Relaxed surfaces of RuPdTe4 (P21/c)

Miller indices refer to the conventional cell with roughly a = 6.5 Å, b = 6.5 Å, c = 6.5 Å, beta = 89.6°. A slab's termination, or an adsorbate's site, needn't be the most stable one. Unless it was free, the lattice is the bulk crystal's, which may come from another functional.

A (010) slab (4 Pd, 4 Ru and 16 Te atoms), relaxed in r2SCAN+rVV10:
24
Lattice="6.5144 0 0 -0.0896 6.5303 0 0 0 25.9841" pbc="T T F"
Te 0.885 0.934 7.241
Te 2.321 4.266 7.209
Pd 0.003 3.315 8.169
Ru 3.169 0.008 8.251
Te 3.999 2.452 8.642
Te 5.581 5.791 8.839
Te 2.317 5.689 10.505
Te 0.77 2.332 10.608
Pd 3.237 3.185 11.333
Ru -0.062 6.452 11.358
Te 5.685 4.063 12.145
Te 4.129 0.695 12.207
Te 0.872 0.695 13.778
Te 2.427 4.063 13.839
Ru 3.195 6.452 14.626
Pd -0.021 3.185 14.651
Te 4.027 2.332 15.376
Te 5.574 5.689 15.479
Te 2.324 5.791 17.145
Te 0.742 2.452 17.342
Ru 6.427 0.008 17.733
Pd 3.26 3.315 17.815
Te 4.143 0.934 18.743
Te 5.578 4.266 18.775

A (100) slab (4 Pd, 4 Ru and 16 Te atoms), relaxed in r2SCAN+rVV10 with the first 12 atoms held:
24
Lattice="6.5144 0 0 0 6.5518 0 0 0 25.8715" pbc="T T F"
Te 5.763 0.817 10.358
Te 2.506 2.459 10.358
Pd 3.302 0 11.245
Pd 0.045 3.276 11.245
Te 4.099 4.093 12.131
Te 0.841 5.734 12.131
Te 4.211 0.868 13.74
Te 0.954 2.408 13.74
Ru 0.09 0 14.51
Ru 3.347 3.276 14.51
Te 5.74 4.144 15.279
Te 2.483 5.684 15.279
Te 4.23 0.914 7.2
Te 0.973 2.362 7.2
Ru 0.021 0.06 8.119
Ru 3.278 3.216 8.119
Te 5.703 4.138 8.565
Te 2.445 5.69 8.565
Te 6.036 0.775 17.059
Te 2.778 2.501 17.059
Pd 0.314 3.364 17.68
Pd 3.571 6.464 17.68
Te 4.469 4.169 18.719
Te 1.211 5.658 18.719

A (001) slab (4 Pd, 4 Ru and 16 Te atoms), relaxed in r2SCAN+rVV10:
24
Lattice="6.5518 0 0 0 6.5309 0 0 0 25.9395" pbc="T T F"
Te 4.234 1.029 7.226
Te 0.922 2.504 7.2
Ru 6.507 0.233 8.22
Pd 3.302 3.381 8.161
Te 5.764 4.281 8.633
Te 2.444 5.906 8.79
Te 5.661 0.872 10.502
Te 2.404 2.466 10.607
Ru 3.247 0.086 11.333
Pd 6.49 3.342 11.336
Te 4.054 4.207 12.085
Te 0.828 5.83 12.191
Te 4.104 0.835 13.749
Te 0.778 2.458 13.854
Ru 6.523 0.048 14.606
Pd 3.214 3.323 14.603
Te 5.68 4.199 15.333
Te 2.385 5.793 15.437
Te 5.72 0.759 17.15
Te 2.488 2.384 17.306
Ru 3.231 6.432 17.719
Pd 0.026 3.284 17.778
Te 4.198 4.161 18.739
Te 0.958 5.636 18.713

A (101) slab (6 Pd, 6 Ru and 24 Te atoms), relaxed in r2SCAN+rVV10:
36
Lattice="6.5518 0 0 0 9.161 0 0 0 28.2943" pbc="T T F"
Te 3.549 0.048 7.326
Te 0.845 1.167 8.382
Te 5.584 3.449 8.357
Ru 3.323 2.268 8.667
Pd 3.4 7.003 8.677
Te 2.365 4.637 9.285
Te 5.96 6.998 9.27
Ru 0.047 0.01 10.736
Te 4.195 1.131 10.689
Pd 6.538 4.646 10.67
Te 2.412 8.047 10.854
Te 4.063 4.727 11.731
Te 0.849 2.281 11.774
Te 5.738 8.009 12.928
Pd 3.346 2.355 12.991
Ru 3.324 6.867 13.025
Te 0.894 5.746 13.051
Te 5.807 2.359 14.124
Te 2.531 9.109 14.171
Te 4.17 5.723 15.243
Ru 0.048 4.602 15.269
Pd 0.07 9.114 15.303
Te 2.462 3.46 15.366
Te 4.125 0.027 16.52
Te 0.788 6.742 16.564
Te 5.688 3.421 17.44
Te 0.919 1.177 17.605
Ru 3.323 2.298 17.559
Pd 3.262 6.823 17.625
Te 2.684 4.471 19.025
Te 5.641 6.832 19.01
Ru 0.047 0.04 19.628
Pd 0.124 4.466 19.618
Te 4.121 1.141 19.912
Te 2.308 8.02 19.938
Te 0.273 2.26 20.969
